Relaxed structures from a DFT study of interstitial H near the interface of Al2O3 on Al0.25Ga0.75N(0001)

They can include metastable forms and reference structures, such as a clean host or a free molecule. Learned potentials proposed many of the starting structures, and made any amorphous part.

A periodic cell (Al142Ga112H9N150O158, charge +1), relaxed in HSE06:
571
Lattice="11.037 11.47 0 -11.92 11.47 0 -0.3357 -0.4538 23.5157" pbc="T T T"
N -8.431 12.357 0.02
N 3.044 12.358 0.018
N 5.131 14.651 0.046
N 2.526 4 0.122
N -0.532 4.796 0.12
N -3.64 5.497 0.074
N 0.797 10.094 0.07
N -6.347 14.65 0.053
N 2.085 15.47 0.122
N -0.974 16.265 0.122
N -4.083 16.965 0.076
N 0.357 21.562 0.067
N 0.353 1.684 0.206
N 4.706 6.292 0.211
N -4.562 8.597 0.194
N 6.915 8.595 0.191
N -0.09 13.154 0.213
N -3.201 13.87 0.165
N 8.279 13.87 0.158
N 4.266 17.762 0.209
N 1.73 7.083 0.286
N -1.442 7.847 0.333
N -7.535 9.331 0.259
N 3.942 9.331 0.255
N -2.368 10.925 0.337
N 9.111 10.924 0.33
N -5.388 11.636 0.332
N 6.089 11.635 0.323
N 1.289 18.552 0.287
N -1.884 19.316 0.331
Al -6.751 12.93 0.734
Al 4.727 12.93 0.728
Ga -9.741 13.65 0.725
Ga 1.737 13.651 0.727
Ga -4.577 15.19 0.694
Ga 6.903 15.191 0.689
Ga -1.006 3.007 0.754
Ga 1.218 5.256 0.807
Ga -1.912 6.001 0.81
Ga -4.944 6.766 0.782
Al 3.482 7.576 0.85
Ga -8.917 10.625 0.761
Ga 2.562 10.626 0.761
Ga -0.526 11.341 0.815
Ga -1.449 14.478 0.76
Ga -7.605 15.936 0.77
Ga 3.874 15.936 0.769
Ga 0.777 16.725 0.807
Ga -2.354 17.472 0.811
Ga -5.386 18.236 0.783
Al 3.04 19.045 0.849
Ga -0.968 22.811 0.809
Ga 0.352 8.355 0.856
Ga -2.816 9.096 0.905
Ga 8.661 9.096 0.9
Al -5.819 9.838 0.869
Al 5.659 9.838 0.863
Al -3.642 12.191 0.892
Al 7.837 12.19 0.883
Ga -0.091 19.824 0.854
N -0.971 2.97 2.709
N 4.308 4.491 2.732
N -4.963 6.799 2.74
N 6.515 6.799 2.741
N 3.392 7.562 2.738
N -8.936 10.669 2.724
N 2.544 10.67 2.724
N -6.756 12.864 2.684
N 4.722 12.865 2.675
N -9.774 13.64 2.702
N 1.704 13.64 2.705
N -1.413 14.44 2.717
N -4.528 15.196 2.699
N 6.949 15.197 2.691
N 3.866 15.961 2.73
N 2.949 19.03 2.738
N 1.233 5.303 2.761
N -1.874 6.014 2.767
N 0.387 8.308 2.799
N -2.76 9.092 2.825
N 8.717 9.091 2.818
N -5.826 9.892 2.758
N 5.652 9.891 2.75
N -0.538 11.371 2.762
N 10.941 11.371 2.753
N -3.685 12.153 2.774
N 7.793 12.153 2.762
N 0.79 16.771 2.762
N -2.316 17.483 2.768
N -0.056 19.777 2.797
Ga 2.541 3.976 3.344
Ga -7.621 9.365 3.345
Ga 3.861 9.367 3.347
Al -5.425 11.653 3.344
Al 6.054 11.654 3.337
Al -8.487 12.401 3.335
Al 2.995 12.402 3.336
Ga -6.29 14.666 3.321
Ga 5.19 14.664 3.318
Ga 2.101 15.446 3.345
Ga 0.357 1.698 3.352
Ga -0.536 4.746 3.379
Ga -3.654 5.502 3.356
Ga 4.745 6.285 3.352
Al 1.676 7.044 3.375
Ga -1.415 7.804 3.382
Ga -4.533 8.576 3.405
Ga 6.945 8.58 3.405
Ga 0.805 10.115 3.398
Ga -2.322 10.89 3.399
Ga 9.155 10.89 3.391
Ga -0.082 13.169 3.356
Ga -3.192 13.946 3.361
Ga 8.286 13.946 3.352
Ga -0.977 16.219 3.381
Ga -4.096 16.975 3.358
Ga 4.304 17.753 3.35
Al 1.232 18.514 3.373
Ga -1.86 19.277 3.381
Ga 0.358 21.586 3.396
N 6.074 11.648 5.24
N 0.306 1.72 5.312
N -2.702 2.475 5.314
N 2.538 3.975 5.299
N -0.556 4.705 5.341
N -3.673 5.542 5.313
N -6.69 6.312 5.311
N 4.79 6.314 5.312
N 1.661 7.034 5.276
N -1.447 7.835 5.336
N -7.648 9.384 5.3
N 3.835 9.386 5.3
N -10.661 10.125 5.343
N 0.822 10.125 5.347
N 9.166 10.838 5.346
N -5.403 11.647 5.256
N -8.524 12.366 5.255
N 2.958 12.366 5.257
N -0.133 13.191 5.32
N -3.143 13.942 5.333
N -6.281 14.685 5.285
N 5.198 14.683 5.28
N 2.097 15.445 5.3
N -0.999 16.175 5.346
N -4.114 17.012 5.317
N 1.216 18.503 5.274
N -1.892 19.306 5.334
N -4.495 8.559 5.36
N 6.983 8.561 5.358
N -2.312 10.839 5.363
Ga 2.087 2.192 5.941
Al -0.981 2.956 5.943
Ga -4.069 3.731 5.914
Ga 4.311 4.508 5.887
Ga 1.217 5.252 5.947
Ga -1.879 6.021 5.918
Al -4.954 6.8 5.907
Al 6.525 6.806 5.908
Ga -8.057 7.576 5.909
Ga 3.425 7.582 5.913
Ga 0.345 8.324 5.933
Al -2.749 9.077 5.926
Al 8.729 9.085 5.928
Ga -5.857 9.858 5.902
Ga 5.628 9.868 5.91
Al -8.937 10.63 5.919
Al 2.549 10.631 5.922
Ga -3.639 12.148 5.929
Ga 7.839 12.149 5.921
Ga -6.759 12.902 5.89
Ga 4.731 12.898 5.898
Ga 1.654 13.662 5.944
Al -1.416 14.428 5.947
Ga -4.513 15.207 5.916
Ga 3.874 15.974 5.888
Ga 0.777 16.722 5.947
Ga -2.32 17.497 5.92
Ga -0.101 19.796 5.932
Ga -0.097 -0.082 5.958
Ga -0.527 11.388 5.956
N 4.266 4.495 7.832
N -4.949 6.804 7.798
N 6.53 6.806 7.8
N -2.728 9.088 7.83
N 8.749 9.098 7.827
N -8.92 10.605 7.822
N 2.566 10.607 7.825
N -6.775 12.919 7.849
N 3.825 15.964 7.831
N -0.063 -0.051 7.918
N 2.05 2.228 7.922
N -0.984 2.904 7.857
N -4.045 3.7 7.87
N 1.248 5.224 7.927
N -1.864 6.007 7.862
N -8.053 7.616 7.864
N 3.431 7.621 7.868
N 0.347 8.313 7.886
N -5.905 9.864 7.858
N 5.583 9.876 7.86
N -0.495 11.417 7.924
N -3.641 12.169 7.933
N 7.839 12.175 7.882
N 4.715 12.915 7.851
N 1.614 13.696 7.925
N -1.423 14.374 7.868
N -4.485 15.17 7.881
N 0.806 16.693 7.927
N -2.306 17.48 7.865
N -0.099 19.783 7.883
Ga -6.726 6.294 8.411
Ga 4.755 6.298 8.413
Ga -4.524 8.608 8.433
Ga 6.958 8.62 8.435
Al -3.167 13.939 8.438
Ga -6.303 14.709 8.433
Ga 5.183 14.704 8.436
Al 0.322 1.688 8.54
Al -2.734 2.448 8.457
Al 2.567 3.969 8.477
Ga -0.574 4.714 8.502
Ga -3.641 5.519 8.466
Ga 1.68 7.049 8.503
Ga -1.416 7.779 8.501
Al -7.64 9.368 8.457
Al 3.858 9.377 8.465
Ga -10.681 10.093 8.53
Ga 0.819 10.087 8.533
Ga -2.259 10.856 8.466
Ga 9.189 10.886 8.497
Ga -5.465 11.647 8.454
Ga 6.057 11.662 8.498
Ga -8.543 12.389 8.503
Ga 2.955 12.391 8.508
Al -0.106 13.159 8.544
Al 2.13 15.439 8.477
Ga -1.012 16.196 8.503
Ga -4.081 17.001 8.467
Ga 1.231 18.522 8.502
Ga -1.867 19.264 8.503
N -2.704 2.47 10.341
N -6.712 6.278 10.333
N 4.769 6.274 10.335
N 2.652 3.975 10.39
N -3.67 5.538 10.417
N -1.415 7.757 10.449
N -4.545 8.704 10.369
N 6.936 8.696 10.371
N -7.639 9.408 10.355
N 3.853 9.412 10.363
N 9.21 10.881 10.445
N -3.145 13.924 10.375
N -6.32 14.737 10.372
N 5.16 14.74 10.374
N 2.209 15.45 10.39
N -4.108 17.001 10.42
N 0.3 1.68 10.494
N -0.604 4.698 10.475
N 1.695 7.026 10.478
N -10.638 10.041 10.496
N 0.85 10.04 10.501
N -2.259 10.876 10.466
N -5.48 11.67 10.463
N 6.018 11.676 10.461
N -8.559 12.357 10.475
N 2.925 12.36 10.48
N -0.138 13.149 10.5
N -1.051 16.164 10.476
N 1.246 18.497 10.476
N -1.863 19.226 10.452
Ga -3.658 12.124 10.699
Ga -4.076 3.713 10.915
Ga 1.233 5.198 10.888
Ga -4.534 15.2 10.92
Ga 0.792 16.67 10.888
Al -1.024 2.931 11.042
Al 4.378 4.563 10.988
Ga -4.979 6.86 10.962
Ga 6.5 6.87 10.959
Ga -7.992 7.589 10.968
Ga 3.496 7.597 10.968
Ga -2.735 9.077 11.003
Ga 8.744 9.107 11
Al -5.915 9.88 10.976
Al 5.593 9.909 10.986
Ga -6.825 12.997 11.025
Ga 4.683 12.983 11.025
Al 3.942 16.03 10.986
Ga 2.075 2.229 11.066
Ga 0.344 8.248 11.145
Al -8.94 10.595 11.103
Al 2.558 10.598 11.11
Ga 7.838 12.159 11.055
Ga 1.652 13.703 11.07
Al -1.442 14.407 11.056
Ga -0.108 19.724 11.143
Ga -1.941 6.003 11.173
Ga -11.987 11.283 11.181
Ga -0.472 11.291 11.192
Ga -2.382 17.484 11.18
H 7.876 12.187 12.595
O 1.163 4.987 12.716
O 6.605 7.346 12.723
O -4.872 7.371 12.718
O -6.168 9.926 12.719
O 5.331 9.91 12.726
H -4.314 11.091 12.672
O -4.577 14.785 12.734
O 6.894 14.836 12.746
O 0.717 16.469 12.717
O -7.595 7.487 12.768
O 3.888 7.48 12.768
O -2.397 8.953 12.818
O -7.177 13.48 12.843
O 4.295 13.493 12.843
O -7.171 16.22 12.756
O 4.3 16.235 12.752
O -2.847 20.419 12.82
O -1.072 2.977 12.868
O -8.905 10.775 12.895
O 2.591 10.781 12.905
H -3.659 11.396 12.888
O -1.514 14.461 12.872
O 1.883 2.426 12.99
O -2.474 6.114 13.007
O 0.245 7.869 13.045
O -0.243 10.734 12.991
O 1.438 13.905 12.989
O -2.919 17.568 13.016
O -0.205 19.343 13.043
O -0.691 22.193 12.988
Al -3.314 7.646 13.563
Al -6.224 14.837 13.636
Al 5.253 14.85 13.627
Al -3.76 19.112 13.56
Al -2.723 2.849 13.75
Al 0.511 3.565 13.668
Al -6.156 8.307 13.697
Al 5.331 8.3 13.694
Al 0.08 15.048 13.672
Al 4.009 6.044 13.793
Al 0.848 6.366 13.785
Al 4.167 10.74 13.837
Al -7.345 10.756 13.848
Al -3.155 14.373 13.77
Al 3.563 17.517 13.794
Al 0.404 17.849 13.787
Al -1.347 20.656 13.948
Al -0.887 9.179 13.953
Al -8.591 13.62 13.983
Al 2.888 13.63 13.985
Al -10.345 11.134 14.18
Al 1.152 11.147 14.192
O -3.211 12.721 14.466
O -0.359 5.348 14.589
O 2.426 6.16 14.642
O 8.261 12.749 14.622
O -0.797 16.83 14.597
O 1.98 17.642 14.645
O -4.501 8.578 14.75
Al -2.138 5.706 14.797
O 6.976 8.562 14.751
O -6.339 11.87 14.8
O 5.114 11.873 14.815
O 3.718 14.992 14.847
Al -2.574 17.191 14.816
O -6.363 6.795 14.906
O 5.116 6.781 14.912
O -7.23 9.318 14.867
O 4.253 9.309 14.866
O -7.735 14.964 14.853
O -2.452 3.959 15.046
O -1.873 7.608 14.984
O -8.773 12.119 14.967
O 2.674 12.146 14.985
O -2.318 19.077 14.989
O 0.464 0.791 15.072
O 0.748 9.638 15.117
O -1.988 10.204 15.094
O 9.485 10.197 15.113
O 0.017 12.266 15.064
O -5.168 14.38 15.07
O 6.262 14.381 15.08
O -2.868 15.436 15.083
O 0.305 21.104 15.119
Al -1.736 11.927 15.215
Al 9.741 11.918 15.257
O 0.855 3.349 15.398
Al -4.841 12.553 15.413
Al 6.616 12.554 15.435
O 0.41 14.827 15.4
O -3.949 5.861 15.529
O -4.391 17.323 15.537
Al -3.447 9.547 15.834
Al 8.016 9.545 15.838
Al -4.958 7.249 16.006
Al 6.518 7.244 16.009
Al -3.971 4.142 16.18
Al -4.409 15.618 16.202
Al -0.109 4.743 16.327
Al -0.551 16.217 16.332
Al 2.37 6.348 16.414
O -4.159 11.041 16.381
O 7.279 11.011 16.405
Al -7.371 12.221 16.352
Al 4.086 12.222 16.357
Al 1.927 17.82 16.418
Al 0.106 13.407 16.549
Al 0.559 1.932 16.562
Al -7.443 9.031 16.558
Al 4.037 9.03 16.557
Al -7.563 15.319 16.597
Al 3.917 15.325 16.59
O -8.955 8.102 16.726
O 2.523 8.1 16.722
O -1.647 12.813 16.709
O -1.157 1.291 16.774
O -1.723 5.691 16.809
O 0.749 6.151 16.848
Al 0.993 9.1 16.77
O -2.164 17.172 16.821
Al 0.549 20.572 16.773
Al -1.827 7.47 16.913
O 0.309 17.62 16.861
Al -2.272 18.949 16.922
O -3.482 8.183 16.973
O -5.738 12.809 17.015
O 5.721 12.805 17.034
O -3.93 19.646 16.978
O -8.091 13.719 17.134
O 3.382 13.73 17.138
O -6.16 7.95 17.221
O 5.314 7.945 17.223
O -5.983 15.875 17.232
O 5.496 15.886 17.229
O 3.272 5.105 17.283
O -0.673 8.781 17.297
O -7.507 10.664 17.296
O 3.959 10.66 17.298
O 2.834 16.581 17.287
O -1.113 20.252 17.308
O -0.195 3.416 17.552
O -0.638 14.889 17.555
O -2.98 3.707 17.664
O -3.422 15.186 17.681
Al -1.861 2.387 17.95
Al -4.734 11.758 17.918
Al 6.73 11.754 17.93
O -10.401 12.799 18.003
O 1.055 12.79 17.981
Al -2.301 13.866 17.95
O -9.912 9.804 18.358
O 1.562 9.8 18.358
Al -2.395 5.244 18.558
O -3.415 12.576 18.641
O 8.054 12.575 18.643
Al -2.836 16.724 18.572
Al -8.66 13.699 18.811
Al 2.84 13.711 18.822
O -1.753 7.109 18.853
Al -6.41 7.588 18.945
Al 5.064 7.586 18.947
O -2.194 18.584 18.868
Al -1.196 9.219 18.972
Al -1.637 20.689 18.984
O -5.565 10.713 19.076
O 5.903 10.708 19.089
Al -10.394 11.383 19.103
Al 1.08 11.388 19.091
Al -6.033 16.017 19.059
Al 5.45 16.02 19.052
O 2.106 3.592 19.216
Al 2.924 5.221 19.248
O -2.794 10.021 19.222
O 8.684 10.021 19.224
Al -7.386 10.573 19.216
Al 4.083 10.57 19.215
O -0.635 10.931 19.175
O 1.669 15.06 19.217
Al 2.486 16.692 19.246
O -1.072 22.4 19.188
Al 0.277 3.369 19.339
O 4.645 5.921 19.297
O -7.736 8.737 19.258
O 3.737 8.733 19.263
Al -0.16 14.838 19.338
O 4.208 17.394 19.3
O 1.679 6.564 19.354
O 1.243 18.035 19.358
O -0.922 2.068 19.479
O -0.835 4.845 19.496
Al 1.938 8.368 19.528
O -8.519 11.992 19.472
O 2.95 11.996 19.464
O -1.357 13.533 19.473
O -7.136 14.664 19.529
O 4.349 14.668 19.532
O -1.274 16.316 19.502
Al 1.504 19.84 19.528
O -3.95 5.12 19.576
Al -2.072 11.868 19.575
Al 9.405 11.868 19.57
O -4.395 16.594 19.582
Al -0.19 6.575 19.697
Al -4.37 9.611 19.734
Al 7.107 9.607 19.731
Al -0.625 18.047 19.701
O -4.991 8.024 19.814
O 6.486 8.019 19.813
O 0.11 8.43 19.956
O -0.323 19.901 19.959
O -10.333 11.121 21.02
O 1.137 11.124 21.016
O 0.542 3.533 21.22
O 3.04 5.04 21.176
O -7.492 10.529 21.192
O 3.974 10.53 21.189
O -5.213 13.475 21.231
O 6.267 13.475 21.228
O 0.102 15 21.22
O 2.601 16.509 21.175
O -9.431 8.588 21.347
O 2.039 8.588 21.346
O -2.635 12.002 21.297
O 8.843 12 21.294
O -8.518 13.672 21.431
O 2.96 13.672 21.425
Al -6.703 14.326 21.419
Al 4.78 14.328 21.424
O -6.137 16.149 21.426
O 5.346 16.152 21.426
O -2.551 3.768 21.481
Al -3.895 5.046 21.517
O -0.676 6.288 21.459
O -4.249 9.679 21.504
O 7.229 9.675 21.501
Al 2.732 11.844 21.549
O -2.992 15.237 21.483
Al -4.339 16.515 21.52
O -1.113 17.758 21.462
O -3.47 6.845 21.611
O -6.662 7.558 21.604
O 4.813 7.557 21.602
O -1.462 9.199 21.632
Al 0.468 9.521 21.632
Al -8.737 11.843 21.551
O -3.912 18.312 21.613
O -1.902 20.666 21.626
Al 0.031 20.988 21.632
Al -0.893 4.465 21.718
Al -1.334 15.935 21.718
Al 2.235 3.555 21.753
Al -4.862 7.995 21.762
Al 6.615 7.992 21.76
Al -3.598 13.511 21.784
Al 7.883 13.51 21.778
Al 1.795 15.025 21.752
Al 4.46 5.812 21.859
Al -7.811 8.923 21.907
Al 3.661 8.922 21.903
Al 4.021 17.283 21.857
Al -1.86 7.461 22.021
Al -2.737 10.397 22.033
Al 8.741 10.395 22.026
Al -2.301 18.929 22.02
H 0.01 1.208 22.702
H -0.434 12.678 22.709
H 1.364 6.654 22.783
H -5.694 11.162 22.824
H 5.782 11.161 22.815
H 0.923 18.122 22.783
